Relaxed point defects in Ga4GeSb2Te (I-42m)

Each is one defect in a periodic cell, named by the atoms that it adds and removes. Nearby atoms may have rearranged, and its site needn't be the most stable one. Unless it was free, the lattice is the bulk crystal's, which may come from another functional.

One Ge vacancy (Ga24Ge5Sb12Te6, charge -1, atomic moments summing to 0.6 μB), loosely relaxed in r2SCAN+rVV10:
47
Lattice="3.0112 -9.0336 -6.0235 3.0112 9.0336 -6.0235 9.0336 -3.0112 6.0235" pbc="T T T"
Sb 6.024 2.918 -9.096
Sb 6.026 -2.974 -9.045
Ga 4.427 -4.393 -7.47
Ga 7.686 -1.657 -7.484
Ga 4.354 1.655 -7.499
Te 5.939 -6.105 -5.97
Ge 3.01 -3.024 -6.009
Ge 9.044 -3.029 -6.003
Te 5.99 -0.012 -6.004
Ge 9.01 2.976 -6.034
Ge 3.036 3.069 -6.019
Ga 3.993 -8.086 -4.772
Ga 14.091 -4.083 -4.703
Ga 7.621 -4.411 -4.564
Ga 10.454 -1.651 -4.54
Ga 4.327 -1.648 -4.484
Ga 7.643 1.604 -4.542
Ga 4.428 4.447 -4.543
Sb 5.949 -9.024 -3.074
Sb 12.138 -3.04 -3.071
Sb 9.035 -6.02 -3.013
Sb 6.016 -3.017 -2.99
Sb 9.067 -0.006 -3.009
Sb 6.04 3.024 -3.007
Sb 9.036 6.002 -3.007
Sb 2.948 0.03 -2.925
Ga 7.386 -7.443 -1.512
Ga 4.584 -4.664 -1.501
Ga 10.714 -4.649 -1.493
Ga 7.421 -1.376 -1.458
Ga 10.666 1.424 -1.456
Ga 0.894 -0.885 -1.375
Ga 4.63 1.423 -1.442
Ga 7.432 4.622 -1.426
Te 2.895 -2.878 -0.056
Te 9.126 -9.148 -0.034
Te 9.053 -3.014 0.012
Ge 6.04 0.021 -0.008
Te 9.14 3.098 0.049
Ga 10.662 -7.42 1.489
Ga 7.359 -4.694 1.473
Ga 4.639 -1.357 1.47
Ga 10.72 -1.33 1.477
Ga 7.428 1.398 1.469
Sb 9.062 0.002 3.028
Sb 9.044 -5.949 3.063
Ga 8.018 -1.982 4.494

One Ga vacancy (Ga23Ge6Sb12Te6, charge -3), relaxed in r2SCAN+rVV10:
47
Lattice="3.0112 -9.0336 -6.0235 3.0112 9.0336 -6.0235 9.0336 -3.0112 6.0235" pbc="T T T"
Sb 6.017 -2.981 -9.026
Ga 7.769 -1.584 -7.582
Ga 4.423 1.728 -7.563
Ga 4.451 -4.413 -7.456
Te 6.014 -0.006 -6.053
Te 5.979 -6.073 -5.963
Ge 9.05 -2.994 -6.042
Ge 3.016 3.014 -6.03
Ge 3.305 -8.745 -5.688
Ga 7.635 -4.412 -4.634
Ga 13.774 -4.291 -4.608
Ga 10.444 -1.642 -4.558
Ga 7.661 1.633 -4.585
Ga 4.38 4.423 -4.551
Ga 4.367 -1.639 -4.548
Sb 5.781 -8.881 -3.249
Sb 3.137 -6.26 -3.23
Sb 8.989 -6.047 -3.021
Sb 5.994 -3.065 -3.023
Sb 12.056 -3.026 -2.993
Sb 2.99 -0.018 -2.97
Sb 9.022 -0.019 -3.019
Sb 6.026 3.01 -3.032
Ga 7.3 -7.535 -1.56
Ga 4.507 -4.752 -1.548
Ga 10.665 -4.687 -1.482
Ga 7.349 -1.39 -1.475
Ga 10.661 1.388 -1.476
Ga 7.418 4.652 -1.486
Ga 4.616 1.435 -1.434
Ga 10.766 -10.8 -1.327
Ga 1.243 -1.284 -1.335
Ge 6.012 -6.043 -0.087
Te 9.044 -9.026 -0.009
Ge 12.026 -6.067 0.018
Te 3.017 -2.999 -0.009
Te 9.024 -3.016 0.001
Ge 5.984 -0.014 0.016
Te 9.033 3.014 0.019
Ga 7.355 -4.684 1.452
Ga 10.676 -1.359 1.507
Ga 7.396 1.349 1.488
Ga 10.705 -7.465 1.579
Ga 4.58 -1.327 1.577
Sb 9.033 -5.991 3.015
Sb 6.06 -2.997 3.016
Sb 9.016 -0.019 3.068

One Ga vacancy (Ga23Ge6Sb12Te6, charge -2, atomic moments summing to 0.6 μB), loosely relaxed in r2SCAN+rVV10:
47
Lattice="3.0112 -9.0336 -6.0235 3.0112 9.0336 -6.0235 9.0336 -3.0112 6.0235" pbc="T T T"
Sb 6.014 -3.002 -9.037
Ga 7.708 -1.598 -7.556
Ga 4.444 -4.424 -7.476
Ga 4.4 1.643 -7.531
Ge 9.051 -2.991 -6.053
Te 5.99 -6.051 -5.983
Ge 3.016 -3.048 -6.027
Te 6.007 -0.019 -6.026
Te 12.029 -0.013 -6.046
Ge 3.023 3.022 -6.036
Ge 3.301 -8.731 -5.652
Ga 7.636 -4.404 -4.64
Ga 13.768 -4.306 -4.605
Ga 7.645 1.629 -4.563
Ga 4.388 4.418 -4.557
Ga 4.363 -1.65 -4.538
Ga 10.422 -1.645 -4.546
Sb 5.744 -8.861 -3.184
Sb 3.131 -6.284 -3.154
Sb 8.996 -6.034 -3.033
Sb 6.011 -3.051 -3.029
Sb 12.038 -3.046 -3.007
Sb 2.998 -0.011 -2.977
Sb 9.014 -0.017 -3.013
Sb 6.015 3.016 -3.025
Ga 7.308 -7.476 -1.552
Ga 4.586 -4.74 -1.541
Ga 10.652 -4.692 -1.479
Ga 7.355 -1.396 -1.469
Ga 10.654 1.38 -1.479
Ga 7.412 4.648 -1.49
Ga 4.616 1.432 -1.441
Ga 10.775 -10.793 -1.346
Ga 1.263 -1.263 -1.345
Ge 6.021 -6.043 -0.032
Te 3.008 -3.006 -0.03
Te 9.032 -3.017 -0.004
Ge 6.002 0.01 0.004
Te 9.041 3.021 0.001
Ga 10.72 -7.487 1.497
Ga 7.373 -4.665 1.461
Ga 10.688 -1.369 1.49
Ga 4.556 -1.294 1.514
Ga 7.405 1.357 1.492
Sb 9.06 -6.01 3.036
Sb 6.036 -2.977 3.02
Sb 9.031 -0.026 3.046

One interstitial Te atom (Ga24Ge6Sb12Te7, charge -2), loosely relaxed in r2SCAN+rVV10:
49
Lattice="3.0112 -9.0336 -6.0235 3.0112 9.0336 -6.0235 9.0336 -3.0112 6.0235" pbc="T T T"
Ge 6.071 -0.027 -11.813
Sb 5.973 -3.099 -8.87
Ga 7.693 -1.618 -7.565
Ga 4.484 1.691 -7.608
Ga 3.629 -5.131 -7.017
Ge 8.951 2.908 -6.177
Ge 3.104 3.034 -6.166
Te 6.012 0.008 -6.069
Te 6.01 -6.078 -6.028
Ge 8.997 -2.96 -6
Te 11.925 0.145 -5.791
Ga 7.677 -4.444 -4.574
Ga 4.384 -1.671 -4.591
Ga 7.615 1.627 -4.573
Ga 4.309 4.492 -4.581
Ga 13.735 -4.493 -4.465
Ga 10.369 -1.642 -4.48
Ga 4.58 -7.748 -4.432
Sb 8.596 5.702 -3.411
Sb 3.078 -5.988 -3.13
Sb 6.032 -3.038 -3.053
Sb 2.952 -0.012 -3.099
Sb 5.971 3.051 -3.077
Sb 6.219 -9.108 -2.975
Sb 9.112 -6.059 -3.037
Sb 12.092 -2.994 -3.03
Sb 8.998 0.027 -2.989
Sb 11.879 3.134 -2.982
Ga 4.588 1.382 -1.583
Ga 7.475 -7.398 -1.508
Ga 4.588 -4.617 -1.508
Ga 10.698 -4.616 -1.499
Ga 7.353 -1.374 -1.508
Ga 1.189 -1.198 -1.539
Ga 10.616 1.431 -1.441
Ga 7.309 4.642 -1.407
Ga 11.174 -10.03 -0.613
Te 2.822 -2.978 -0.213
Te 8.999 -3.038 -0.081
Ge 5.958 0.02 -0.103
Te 8.99 3.122 -0.056
Ge 12.001 -6.024 -0.008
Ga 4.489 -1.43 1.197
Ga 7.308 -4.766 1.275
Ga 10.758 -1.362 1.301
Ga 10.595 -7.219 1.607
Ga 7.366 1.131 1.564
Sb 9.856 0.827 2.434
Te 7.546 -1.382 2.933

One interstitial Te atom (Ga24Ge6Sb12Te7, charge -1, atomic moments summing to 0.5 μB), loosely relaxed in r2SCAN+rVV10:
49
Lattice="3.0112 -9.0336 -6.0235 3.0112 9.0336 -6.0235 9.0336 -3.0112 6.0235" pbc="T T T"
Ge 6.089 -0.019 -11.849
Sb 5.94 -3.097 -9.127
Sb 9.138 -0.194 -8.965
Ga 4.442 1.635 -7.651
Ga 7.565 -1.729 -7.493
Ga 3.628 -5.131 -6.869
Ge 8.985 2.903 -6.177
Te 5.974 -0.006 -6.068
Te 6.031 -6.091 -5.969
Ge 8.97 -3.028 -5.997
Te 11.928 0.126 -5.741
Ga 4.369 4.478 -4.725
Ga 13.645 -4.424 -4.576
Ga 7.61 1.643 -4.597
Ga 7.681 -4.469 -4.512
Ga 4.384 -1.653 -4.536
Ga 10.319 -1.65 -4.501
Ga 4.562 -7.779 -4.401
Sb 8.684 5.724 -3.429
Sb 3.072 -6.021 -3.102
Sb 12.018 -3.036 -3.052
Sb 2.975 0.028 -3.063
Sb 5.951 3.073 -3.122
Sb 9.07 -6.099 -2.974
Sb 6.042 -3.029 -3.026
Sb 8.953 0.016 -3.017
Sb 11.912 3.128 -2.985
Ga 4.625 1.409 -1.554
Ga 7.43 -7.516 -1.494
Ga 4.619 -4.645 -1.517
Ga 10.659 -4.64 -1.461
Ga 7.348 -1.363 -1.474
Ga 1.217 -1.207 -1.544
Ga 10.599 1.413 -1.512
Ga 7.301 4.673 -1.482
Ga 11.163 -10.033 -0.609
Te 2.892 -2.953 -0.253
Ge 12.127 0.022 -0.219
Ge 6.018 0.084 -0.058
Te 8.978 3.126 -0.127
Ge 12.012 -5.99 0.035
Te 9.032 -2.989 -0.038
Ga 4.535 -1.399 1.224
Ga 7.375 -4.771 1.254
Ga 10.831 -1.317 1.316
Ga 7.463 1.312 1.52
Ga 10.629 -7.231 1.631
Sb 9.895 0.806 2.599
Te 7.487 -1.239 2.945

One interstitial Sb atom (Ga24Ge6Sb13Te6, charge +1), relaxed in r2SCAN+rVV10:
49
Lattice="3.0112 -9.0336 -6.0235 3.0112 9.0336 -6.0235 9.0336 -3.0112 6.0235" pbc="T T T"
Ge 6.045 -0.053 -11.944
Sb 5.996 -3.124 -9.001
Sb 8.99 -0.046 -8.994
Sb 6.001 3.017 -8.986
Ga 7.586 -1.683 -7.464
Ga 4.319 1.633 -7.486
Ga 4.609 -4.538 -7.184
Ge 3.101 -2.993 -5.995
Ge 9.055 -3 -6.042
Te 6.01 0.027 -6.043
Ge 9.018 3.062 -5.979
Te 12.051 0.01 -5.935
Te 6.219 -6.14 -5.819
Ga 4.41 4.465 -4.651
Ga 10.425 -1.649 -4.556
Ga 7.637 1.656 -4.563
Ga 4.37 -7.655 -4.468
Ga 7.834 -4.436 -4.506
Ga 13.676 -4.44 -4.484
Ga 4.463 -1.628 -4.522
Sb 11.558 -6.803 -3.205
Sb 6.081 -3.083 -3.052
Sb 2.984 -0.01 -3.078
Sb 9.026 -0.003 -3.085
Sb 5.971 3.053 -3.114
Sb 11.994 -3.045 -2.986
Sb 8.927 -6.012 -2.691
Ga 7.279 4.826 -1.713
Ga 7.417 -1.403 -1.568
Ga 4.589 1.427 -1.606
Ga 10.715 1.38 -1.64
Ga 4.65 -4.63 -1.46
Ga 1.37 -1.343 -1.466
Ga 10.511 -10.837 -1.263
Ga 7.268 -7.52 -1.32
Ga 10.614 -4.541 -1.259
Te 9.189 3.329 -0.528
Ge 5.968 0.009 -0.253
Te 3.069 -2.909 -0.027
Ge 12.011 0.086 -0.039
Te 8.992 -2.849 0.082
Ga 7.541 1.574 0.609
Ga 4.689 -1.189 1.437
Ga 10.757 -7.361 1.489
Ga 7.417 -4.591 1.475
Ga 10.679 -1.283 1.487
Sb 9.096 -5.974 2.946
Sb 6.006 -2.884 2.898
Sb 9.27 -0.345 3.509

One interstitial Sb atom (Ga24Ge6Sb13Te6, charge +3), relaxed in r2SCAN+rVV10:
49
Lattice="3.0112 -9.0336 -6.0235 3.0112 9.0336 -6.0235 9.0336 -3.0112 6.0235" pbc="T T T"
Sb 6.117 -2.984 -9.059
Ga 4.451 1.657 -7.476
Ga 7.691 -1.563 -7.44
Ga 4.64 -4.548 -7.291
Te 6.003 5.977 -6.069
Ge 3.059 -3.024 -6.029
Ge 9.038 -3.013 -6.046
Te 6.055 0.035 -6.034
Te 12.045 -0.031 -6.026
Te 6.194 -6.146 -5.93
Ga 13.806 -4.226 -4.665
Ga 4.47 -1.611 -4.602
Ga 10.366 -1.616 -4.588
Ga 7.669 1.658 -4.558
Ga 4.393 4.341 -4.62
Ga 4.413 -7.674 -4.536
Ga 7.72 -4.364 -4.546
Sb 3.03 -6.034 -3.055
Sb 6.019 -3.057 -3.054
Sb 3.025 -0.057 -3.062
Sb 6.043 -9.067 -3.048
Sb 9.013 -6.071 -2.983
Sb 12.088 -6.04 -3.014
Sb 12.023 -2.949 -3
Sb 9.02 0.002 -3.035
Sb 6.017 3.018 -3.047
Ga 4.684 1.326 -1.555
Ga 10.61 -10.678 -1.469
Ga 4.64 -4.668 -1.5
Ga 1.405 -1.441 -1.535
Ga 7.385 -1.407 -1.544
Ga 10.702 1.336 -1.536
Ga 7.352 4.68 -1.525
Ga 7.364 -7.48 -1.428
Ga 10.517 -4.486 -1.265
Ge 5.928 -0.145 -0.095
Ge 0.132 0.083 -0.141
Te 9.007 3.006 -0.118
Ge 6.014 -6.029 -0.037
Ge 12.035 -0.016 -0.044
Te 8.915 -2.933 0.104
Ga 10.664 -7.446 1.432
Ga 4.599 -1.47 1.448
Ga 10.735 -1.394 1.45
Ga 7.293 1.199 1.366
Ga 7.362 -4.711 1.48
Sb 9.048 -6.047 2.957
Sb 6.031 -3.04 2.984
Sb 9.099 -0.052 3.046

One interstitial Sb atom (Ga24Ge6Sb13Te6, charge -1), relaxed in r2SCAN+rVV10:
49
Lattice="3.0112 -9.0336 -6.0235 3.0112 9.0336 -6.0235 9.0336 -3.0112 6.0235" pbc="T T T"
Sb 6.027 -3.055 -8.992
Sb 9.04 0.032 -8.994
Sb 6.03 3.019 -9.003
Ga 4.342 -4.483 -7.512
Ga 7.687 -1.672 -7.474
Ga 4.575 1.513 -7.386
Te 6.145 -5.965 -6.049
Ge 3.024 -3.08 -6.006
Ge 9.061 -2.949 -6.005
Te 6.116 -0.112 -5.965
Te 12.09 -0.004 -5.977
Ge 3.127 2.796 -6.016
Ge 9.058 2.971 -5.986
Te 5.985 5.957 -5.997
Ge 3.206 -8.929 -5.903
Ga 4.332 4.324 -4.552
Ga 4.549 -7.487 -4.524
Ga 7.755 -4.383 -4.533
Ga 4.418 -1.723 -4.537
Ga 10.497 -1.661 -4.543
Ga 7.709 1.571 -4.517
Ga 13.878 -4.161 -4.33
Sb 6.021 2.96 -3.059
Sb 9.091 -6.084 -3.022
Sb 6.039 -3.102 -2.996
Sb 3.004 -0.106 -3.007
Sb 9.041 -0.117 -3.012
Sb 12.088 -2.973 -2.903
Sb 11.94 2.955 -2.885
Ga 7.188 4.81 -1.655
Ga 10.715 -4.705 -1.463
Ga 7.389 -1.462 -1.464
Ga 4.636 1.355 -1.536
Ga 7.449 -7.397 -1.437
Ga 4.652 -4.696 -1.414
Ga 1.355 -1.416 -1.413
Ga 10.72 1.053 -1.435
Ga 10.6 -10.87 -1.343
Te 9.477 4.283 -0.568
Ge 5.959 -0.054 -0.097
Te 9.018 -3.105 0.01
Sb 9.624 1.927 0.8
Ga 4.511 -1.279 1.346
Ga 7.345 -4.655 1.545
Ga 10.659 -1.475 1.495
Ga 7.285 1.154 1.507
Ga 10.632 -7.347 1.567
Sb 5.913 -2.867 2.86
Sb 8.958 -0.225 3.12

One interstitial Sb atom (Ga24Ge6Sb13Te6, charge -3), loosely relaxed in r2SCAN+rVV10:
49
Lattice="3.0112 -9.0336 -6.0235 3.0112 9.0336 -6.0235 9.0336 -3.0112 6.0235" pbc="T T T"
Ge 5.957 -0.192 -11.864
Sb 5.934 2.965 -8.949
Sb 6.472 -2.973 -8.569
Ga 4.229 -4.319 -7.852
Ga 8.072 -1.471 -7.228
Ga 4.262 1.941 -6.971
Te 5.967 -6.033 -6.057
Ge 3.103 -3.046 -6.117
Te 6.094 -0.024 -6.041
Te 12.054 -0.018 -5.975
Ge 9.012 3.015 -5.976
Ge 9.236 -3.122 -5.93
Ga 7.684 -4.458 -4.585
Ga 4.438 -1.69 -4.596
Ga 7.669 1.55 -4.56
Ga 4.313 -7.643 -4.544
Ga 10.659 -1.828 -4.479
Ga 4.334 4.592 -4.53
Ga 13.983 -4.42 -3.99
Sb 9.033 -0.205 -3.162
Sb 5.839 2.883 -3.225
Sb 8.781 6.111 -3.155
Sb 6.081 -8.882 -3.009
Sb 9.099 -6.039 -3
Sb 6.043 -3.074 -3.031
Sb 2.972 -0.076 -3.047
Sb 12.255 -2.875 -2.714
Ga 10.606 1.305 -1.794
Ga 7.074 4.625 -1.782
Ga 4.634 -4.691 -1.484
Ga 10.733 -4.629 -1.481
Ga 1.268 -1.425 -1.481
Ga 7.395 -1.41 -1.49
Ga 4.555 1.379 -1.496
Ga 7.458 -7.301 -1.408
Ga 10.376 -11.106 -1.243
Te 9.315 3.488 -1.147
Ge 6.084 0.11 -0.107
Te 3.022 -2.962 -0.034
Te 8.999 -3.022 0.004
Ge 11.538 0.487 0.322
Ga 10.844 -7.406 1.417
Ga 4.64 -1.137 1.359
Ga 7.304 -4.637 1.562
Ga 10.512 -1.379 1.6
Sb 9.726 2.333 1.562
Ga 7.405 1.125 1.677
Sb 9.107 -6.079 2.839
Sb 8.792 -0.431 3.352

One interstitial Sb atom (Ga24Ge6Sb13Te6, charge +2, atomic moments summing to 0.6 μB), loosely relaxed in r2SCAN+rVV10:
49
Lattice="3.0112 -9.0336 -6.0235 3.0112 9.0336 -6.0235 9.0336 -3.0112 6.0235" pbc="T T T"
Sb 6.083 -3.006 -9.04
Sb 9.044 -0.056 -9.045
Ga 4.447 1.649 -7.477
Ga 7.681 -1.612 -7.427
Ga 4.605 -4.55 -7.223
Ge 9.047 -3.068 -6.049
Ge 3.066 -3.017 -5.993
Te 6.041 0.007 -6.031
Te 12.044 -0.047 -6.003
Te 6.212 -6.184 -5.911
Ga 13.748 -4.294 -4.697
Ga 10.376 -1.674 -4.588
Ga 4.451 -1.616 -4.554
Ga 7.669 1.643 -4.585
Ga 4.37 4.358 -4.632
Ga 4.412 -7.699 -4.528
Ga 7.732 -4.405 -4.519
Sb 3.017 -0.02 -3.051
Sb 9.025 -0.023 -3.079
Sb 6.004 3.011 -3.09
Sb 3.037 -6.046 -3.044
Sb 12.077 -6.046 -3.019
Sb 6.038 -3.054 -3.043
Sb 12.027 -2.981 -2.977
Sb 9.034 -6.08 -2.935
Ga 4.696 1.34 -1.554
Ga 10.699 1.338 -1.612
Ga 7.348 4.661 -1.578
Ga 10.6 -10.688 -1.472
Ga 4.645 -4.659 -1.496
Ga 1.399 -1.424 -1.53
Ga 7.391 -1.38 -1.543
Ga 7.364 -7.492 -1.414
Ga 10.534 -4.501 -1.188
Te 9.036 3.008 -0.27
Ge 5.973 -0.083 -0.097
Ge 12.021 0.008 -0.076
Ge 0.098 0.062 -0.118
Ge 6.024 -6.017 -0.031
Te 2.999 -3.034 -0.044
Te 8.905 -2.874 0.111
Ga 7.366 1.296 1.321
Ga 4.62 -1.412 1.427
Ga 10.684 -7.441 1.452
Ga 7.369 -4.671 1.477
Ga 10.724 -1.347 1.459
Sb 9.057 -6.031 2.937
Sb 6.003 -3.014 2.964
Sb 9.083 -0.034 3.071

One interstitial Ge atom (Ga24Ge7Sb12Te6, charge +2), relaxed in r2SCAN+rVV10:
49
Lattice="3.0112 -9.0336 -6.0235 3.0112 9.0336 -6.0235 9.0336 -3.0112 6.0235" pbc="T T T"
Sb 6.063 -2.987 -9.062
Ga 7.68 -1.594 -7.47
Ga 4.432 1.636 -7.494
Ga 4.562 -4.491 -7.357
Te 6.009 5.985 -6.057
Te 6.142 -6.106 -5.972
Ge 3.047 -3.023 -6.041
Ge 9.038 -3.015 -6.047
Te 6.043 0.013 -6.035
Te 12.049 -0.028 -6.029
Ga 7.713 -4.379 -4.551
Ga 13.759 -4.28 -4.64
Ga 4.441 -1.633 -4.585
Ga 10.378 -1.627 -4.581
Ga 7.669 1.645 -4.565
Ga 4.383 4.357 -4.595
Ga 4.413 -7.677 -4.545
Sb 6.045 -9.063 -3.043
Sb 9.048 -6.063 -2.997
Sb 3.029 -6.04 -3.048
Ge 12.061 -6.044 -3.03
Sb 6.023 -3.058 -3.047
Sb 12.031 -2.985 -3.018
Sb 3.025 -0.044 -3.047
Sb 9.026 -0.002 -3.031
Sb 6.025 3.016 -3.043
Ga 10.642 -10.669 -1.486
Ga 7.385 -7.459 -1.451
Ga 4.646 -4.673 -1.494
Ga 1.396 -1.419 -1.515
Ga 7.39 -1.41 -1.53
Ga 4.683 1.336 -1.532
Ga 10.701 1.337 -1.517
Ga 7.374 4.669 -1.51
Ga 10.576 -4.531 -1.329
Ge 5.965 -0.111 -0.072
Ge 0.089 0.058 -0.101
Te 9.019 3.002 -0.074
Ge 6.026 -6.035 -0.033
Ge 12.049 -0.022 -0.035
Te 8.957 -2.964 0.067
Ga 10.675 -7.434 1.439
Ga 4.619 -1.448 1.45
Ga 7.331 1.244 1.391
Ga 7.375 -4.699 1.477
Ga 10.719 -1.388 1.459
Sb 9.05 -6.043 2.972
Sb 6.037 -3.035 2.987
Sb 9.087 -0.017 3.028

One interstitial Ge atom (Ga24Ge7Sb12Te6, charge -2), loosely relaxed in r2SCAN+rVV10:
49
Lattice="3.0112 -9.0336 -6.0235 3.0112 9.0336 -6.0235 9.0336 -3.0112 6.0235" pbc="T T T"
Sb 5.894 2.981 -9.12
Sb 6.023 -2.899 -8.991
Ga 4.395 -4.361 -7.515
Ga 7.578 -1.307 -7.526
Ga 4.393 1.585 -7.379
Ge 6.58 0.809 -6.697
Te 6.009 -6.037 -6.11
Ge 8.873 -2.881 -6.099
Te 11.97 -0.062 -6.071
Ge 15.004 -3.001 -6.002
Ge 3.068 3.101 -6.007
Te 6.264 -0.929 -4.741
Ga 4.386 -7.639 -4.584
Ga 7.538 -4.322 -4.594
Ga 10.318 -1.651 -4.556
Ga 7.731 1.693 -4.616
Ga 13.623 -4.349 -4.511
Ga 4.391 4.475 -4.49
Ga 4.026 -2.019 -4.256
Sb 6.12 -9.034 -3.195
Sb 9.021 -5.992 -3.118
Sb 6.067 3.037 -3.066
Sb 12.002 -2.96 -2.993
Sb 2.926 -0.022 -2.972
Sb 9.045 0.042 -2.99
Sb 5.854 -3.339 -2.782
Ga 7.406 -7.398 -1.573
Ga 7.364 -1.459 -1.598
Ga 4.703 1.337 -1.572
Ga 10.659 -10.668 -1.501
Ga 10.642 -4.641 -1.53
Ga 1.321 -1.372 -1.412
Ga 10.683 1.391 -1.444
Ga 7.319 4.718 -1.45
Ga 4.509 -5.015 -1.296
Ge 11.921 -6.101 -0.072
Ge 6.109 -0.009 -0.111
Te 3.024 -3.027 -0.004
Te 9.132 -2.929 -0.03
Te 9.021 3.076 -0.04
Ge 6.232 -6.023 0.075
Ga 4.749 -1.366 1.349
Ga 10.561 -7.432 1.38
Ga 7.533 -4.518 1.436
Ga 7.417 1.393 1.404
Ga 10.731 -1.309 1.472
Sb 9.039 -6.011 3.005
Sb 6.018 -3.008 2.973
Sb 9.033 0.026 2.982

One interstitial Ge atom (Ga24Ge7Sb12Te6, charge -4), loosely relaxed in r2SCAN+rVV10:
49
Lattice="3.0112 -9.0336 -6.0235 3.0112 9.0336 -6.0235 9.0336 -3.0112 6.0235" pbc="T T T"
Sb 5.921 -2.898 -8.958
Sb 8.983 -0.009 -9.013
Ga 4.268 -4.276 -7.468
Ga 7.608 -1.626 -7.436
Ga 4.75 2.149 -6.915
Te 5.961 -5.987 -6.021
Ge 8.989 -2.962 -5.991
Ge 14.969 -3.03 -5.998
Te 6.007 -0.05 -5.982
Te 11.931 -0.01 -5.989
Ge 8.834 2.94 -5.994
Ga 5.005 3.851 -5.215
Ge 2.691 4.389 -4.939
Ga 4.327 -7.675 -4.55
Ga 7.642 -4.389 -4.552
Ga 4.305 -1.629 -4.554
Ga 13.515 -4.378 -4.53
Ga 10.328 -1.673 -4.416
Ga 7.55 1.547 -4.427
Sb 6.032 -2.95 -3.052
Sb 8.981 -6.055 -3.005
Sb 2.974 -5.995 -3.045
Sb 3.025 0.085 -2.998
Sb 11.955 3.017 -2.971
Sb 8.999 5.997 -2.983
Sb 12.076 -2.939 -2.947
Sb 9.059 0.076 -2.936
Sb 6.023 3.068 -2.926
Ga 10.634 -10.628 -1.466
Ga 4.661 -4.598 -1.543
Ga 10.582 -4.588 -1.512
Ga 1.331 -1.307 -1.5
Ga 7.306 -7.376 -1.437
Ga 7.436 -1.388 -1.443
Ga 4.675 1.382 -1.421
Ga 7.349 4.707 -1.379
Ga 10.884 1.256 -1.298
Ge 11.382 -1.152 -0.864
Te 3.144 -2.858 -0.083
Te 8.952 3.048 -0.069
Ge 11.898 -5.978 0.015
Ge 6.08 0.028 0.032
Te 8.88 -3.128 0.052
Ga 7.26 -4.731 1.428
Ga 10.564 -7.375 1.49
Ga 4.703 -1.309 1.523
Ga 7.441 1.414 1.482
Ga 11.109 -0.95 1.571
Sb 9.045 0 3.015

One interstitial Ge atom (Ga24Ge7Sb12Te6, charge +1, atomic moments summing to 0.5 μB), loosely relaxed in r2SCAN+rVV10:
49
Lattice="3.0112 -9.0336 -6.0235 3.0112 9.0336 -6.0235 9.0336 -3.0112 6.0235" pbc="T T T"
Sb 9.045 -0.044 -9.052
Sb 6.033 -3.013 -9.044
Ga 7.674 -1.633 -7.464
Ga 4.426 1.63 -7.49
Ga 4.529 -4.504 -7.314
Te 6.164 -6.135 -5.961
Ge 9.042 -3.054 -6.049
Ge 3.056 -3.022 -6.019
Te 6.04 -0.007 -6.037
Te 12.045 -0.04 -6.015
Ga 4.414 -7.695 -4.551
Ga 13.717 -4.336 -4.649
Ga 10.386 -1.671 -4.578
Ga 4.436 -1.635 -4.559
Ga 7.669 1.638 -4.574
Ga 4.369 4.369 -4.61
Ga 7.719 -4.408 -4.529
Sb 9.031 -0.02 -3.061
Sb 6.006 3.012 -3.074
Sb 3.032 -6.056 -3.043
Sb 9.059 -6.071 -2.961
Ge 12.054 -6.069 -3.017
Sb 6.043 -3.045 -3.033
Sb 12.033 -3.022 -2.996
Sb 3.023 -0.018 -3.041
Ga 10.692 1.349 -1.567
Ga 7.361 4.667 -1.563
Ga 10.63 -10.695 -1.473
Ga 4.649 -4.666 -1.495
Ga 1.391 -1.415 -1.52
Ga 7.388 -1.37 -1.516
Ga 4.696 1.343 -1.527
Ga 7.379 -7.463 -1.443
Ga 10.585 -4.561 -1.281
Te 9.035 3.024 -0.197
Ge 0.064 0.022 -0.081
Ge 6.016 -0.033 -0.054
Ge 12.032 -0.003 -0.06
Ge 6.025 -6.028 -0.028
Te 3.009 -3.029 -0.036
Te 8.951 -2.915 0.061
Ga 4.648 -1.392 1.433
Ga 7.415 1.345 1.374
Ga 10.693 -7.43 1.455
Ga 7.384 -4.669 1.464
Ga 10.708 -1.355 1.466
Sb 9.051 -6.04 2.951
Sb 6.016 -3.016 2.964
Sb 9.065 -0.018 3.055

One interstitial Ge atom (Ga24Ge7Sb12Te6, charge -1, atomic moments summing to 0.5 μB), loosely relaxed in r2SCAN+rVV10:
49
Lattice="3.0112 -9.0336 -6.0235 3.0112 9.0336 -6.0235 9.0336 -3.0112 6.0235" pbc="T T T"
Sb 6.002 -2.944 -8.998
Ga 4.372 -4.369 -7.492
Ga 7.679 -1.519 -7.545
Ga 4.439 1.596 -7.386
Ge 6.748 0.943 -6.939
Ge 8.99 -2.987 -6.062
Te 11.972 -0.035 -6.084
Te 5.998 -6.02 -6.048
Ge 15.002 -3.011 -6.024
Ge 9.023 2.929 -6.009
Ge 3.08 3.056 -5.993
Te 6.002 6.009 -6.047
Te 6.398 -0.868 -5.031
Ga 4.326 -7.625 -4.579
Ga 7.59 -4.348 -4.553
Ga 10.365 -1.647 -4.553
Ga 13.634 -4.348 -4.512
Ga 4.389 4.45 -4.495
Ga 7.685 1.615 -4.443
Ga 4.11 -1.875 -4.325
Sb 6.065 -9.039 -3.177
Sb 2.841 -5.978 -3.148
Sb 9.015 -5.994 -3.043
Sb 12.032 -2.946 -2.988
Sb 2.938 0.017 -2.967
Sb 6.019 3.029 -2.999
Sb 12 3.019 -3.041
Sb 9.109 0.006 -2.928
Sb 5.915 -3.2 -2.833
Ga 10.643 -10.683 -1.505
Ga 7.361 -7.419 -1.549
Ga 10.651 -4.594 -1.52
Ga 1.305 -1.377 -1.459
Ga 7.413 -1.432 -1.497
Ga 4.653 1.359 -1.482
Ga 4.495 -4.871 -1.418
Ga 10.728 1.384 -1.403
Ga 7.403 4.646 -1.433
Ge 11.95 -6.033 -0.065
Ge 6.078 -0.005 -0.06
Te 9.073 -2.977 0.017
Te 9.043 3.027 0.006
Ga 10.538 -7.363 1.343
Ga 7.391 -4.623 1.412
Ga 4.699 -1.391 1.367
Ga 10.693 -1.313 1.472
Ga 7.386 1.392 1.458
Sb 5.997 -3.023 2.97
Sb 9.017 0.021 3.004
